Relaxed structures: Fm-3m SrSe(100) on F-43m AlSb(110)

4 cells of SrSe(100) on 3 of AlSb(110), with [001] along [001]; the film is strained by +4.6% and −1.4% in the plane and −0.2% along its normal. The learned potential PET-MAD placed the film on the substrate, for up to three pairs of terminations. DFT then relaxed up to 6 Å on each side of the interface, with the rest of the substrate held and the rest of the film rigid, and the same atoms of each slab alone.

The interface (33 Al, 33 Sb, 24 Se and 24 Sr atoms), relaxed in r2SCAN+rVV10:
114
Lattice="0 6.1652 0 -13.0783 0 0 0 0 56" pbc="T T F"
Sb -10.903 1.735 7.6
Sb -6.543 1.735 7.6
Sb -2.184 1.735 7.6
Al -8.726 0.486 8.41
Al -4.366 0.486 8.41
Al -0.007 0.486 8.41
Al -10.896 3.056 9.928
Al -6.537 3.056 9.928
Al -2.177 3.056 9.928
Sb -13.076 4.606 10.067
Sb -8.717 4.606 10.067
Sb -4.357 4.606 10.067
Al -8.72 0.02 12.226
Al -4.36 0.02 12.226
Al -0.001 0.02 12.226
Sb -10.897 1.57 12.181
Sb -6.538 1.57 12.181
Sb -2.178 1.57 12.181
Al -10.899 3.083 14.383
Al -6.539 3.083 14.383
Al -2.18 3.083 14.383
Sb -8.719 4.624 14.383
Sb -4.359 4.624 14.383
Sb 0 4.624 14.383
Al -8.719 0 16.563
Al -4.359 0 16.563
Al 0 0 16.563
Sb -10.899 1.541 16.563
Sb -6.539 1.541 16.563
Sb -2.18 1.541 16.563
Al -10.899 3.083 18.743
Al -6.539 3.083 18.743
Al -2.18 3.083 18.743
Sb -8.719 4.624 18.743
Sb -4.359 4.624 18.743
Sb 0 4.624 18.743
Al -8.719 0 20.922
Al -4.359 0 20.922
Al 0 0 20.922
Sb -10.899 1.541 20.922
Sb -6.539 1.541 20.922
Sb -2.18 1.541 20.922
Al -10.899 3.083 23.102
Al -6.539 3.083 23.102
Al -2.18 3.083 23.102
Sb -8.719 4.624 23.102
Sb -4.359 4.624 23.102
Sb 0 4.624 23.102
Al -8.702 0.028 25.242
Al -0.018 0.028 25.242
Sb -6.512 1.541 25.275
Sb -2.208 1.541 25.275
Sb -10.899 1.551 25.269
Al -4.36 6.11 25.352
Al -10.9 3.134 27.42
Sb -8.682 4.604 27.395
Sb -0.04 4.604 27.395
Al -6.508 3.023 27.494
Al -2.214 3.024 27.494
Sb -4.362 4.6 27.614
Al -8.71 0.486 29.028
Al -0.012 0.486 29.028
Sb -10.9 1.782 29.709
Al -4.361 0.108 29.762
Sb -6.515 1.682 29.792
Sb -2.207 1.682 29.792
Se -4.361 5.869 32.274
Sr -4.358 2.855 32.701
Sr -7.754 6.101 32.895
Sr -0.967 6.101 32.895
Sr -10.9 2.985 32.957
Se -7.686 3.043 33.021
Se -1.038 3.042 33.021
Se -10.901 6.037 32.954
Se -4.361 2.943 35.873
Sr -7.636 2.988 36.004
Sr -1.086 2.988 36.005
Sr -4.361 6.027 36.004
Sr -10.9 6.054 36.008
Se -7.562 6.074 35.99
Se -1.16 6.074 35.99
Se -10.9 2.969 36.052
Sr -10.9 2.974 39.104
Se -7.631 2.974 39.104
Sr -4.361 2.974 39.104
Se -1.091 2.974 39.104
Se -10.9 6.056 39.104
Sr -7.631 6.056 39.104
Se -4.361 6.056 39.104
Sr -1.091 6.056 39.104
Se -10.9 2.974 42.221
Sr -7.631 2.974 42.221
Se -4.361 2.974 42.221
Sr -1.091 2.974 42.221
Sr -10.9 6.056 42.221
Se -7.631 6.056 42.221
Sr -4.361 6.056 42.221
Se -1.091 6.056 42.221
Sr -10.89 2.978 45.345
Se -7.632 2.978 45.319
Sr -4.351 2.978 45.345
Se -1.093 2.978 45.319
Se -10.902 6.061 45.319
Sr -7.621 6.061 45.345
Se -4.363 6.061 45.319
Sr -1.082 6.061 45.345
Se -10.9 2.978 48.449
Sr -7.629 2.978 48.364
Se -4.361 2.978 48.449
Sr -1.09 2.978 48.364
Sr -10.898 6.06 48.364
Se -7.63 6.061 48.449
Sr -4.359 6.06 48.364
Se -1.091 6.061 48.449

The strained slab of Fm-3m SrSe(100) alone (24 Se and 24 Sr atoms), relaxed in r2SCAN+rVV10:
48
Lattice="0 6.1652 0 -13.0783 0 0 0 0 28.8" pbc="T T F"
Se -7.63 2.984 6.615
Se -1.091 2.984 6.615
Se -10.9 6.067 6.615
Se -4.361 6.067 6.615
Sr -10.899 2.983 6.698
Sr -4.36 2.983 6.698
Sr -7.629 6.066 6.698
Sr -1.09 6.066 6.698
Se -10.9 2.983 9.744
Sr -7.629 2.982 9.717
Se -4.361 2.983 9.744
Sr -1.09 2.982 9.717
Sr -10.899 6.065 9.717
Se -7.631 6.066 9.744
Sr -4.36 6.065 9.717
Se -1.091 6.066 9.744
Sr -10.901 2.981 12.84
Se -7.631 2.981 12.84
Sr -4.362 2.981 12.84
Se -1.092 2.981 12.84
Se -10.901 6.063 12.84
Sr -7.631 6.063 12.84
Se -4.362 6.063 12.84
Sr -1.092 6.063 12.84
Se -10.901 2.981 15.958
Sr -7.631 2.981 15.958
Se -4.362 2.981 15.958
Sr -1.092 2.981 15.958
Sr -10.901 6.063 15.958
Se -7.631 6.063 15.958
Sr -4.362 6.063 15.958
Se -1.092 6.063 15.958
Sr -10.891 2.985 19.082
Se -7.633 2.985 19.056
Sr -4.352 2.985 19.082
Se -1.094 2.985 19.056
Se -10.902 6.067 19.056
Sr -7.621 6.067 19.082
Se -4.363 6.067 19.056
Sr -1.082 6.067 19.082
Sr -7.629 2.984 22.101
Sr -1.09 2.984 22.101
Sr -10.899 6.067 22.101
Sr -4.36 6.067 22.101
Se -10.9 2.985 22.185
Se -4.361 2.985 22.185
Se -7.631 6.068 22.185
Se -1.091 6.068 22.185
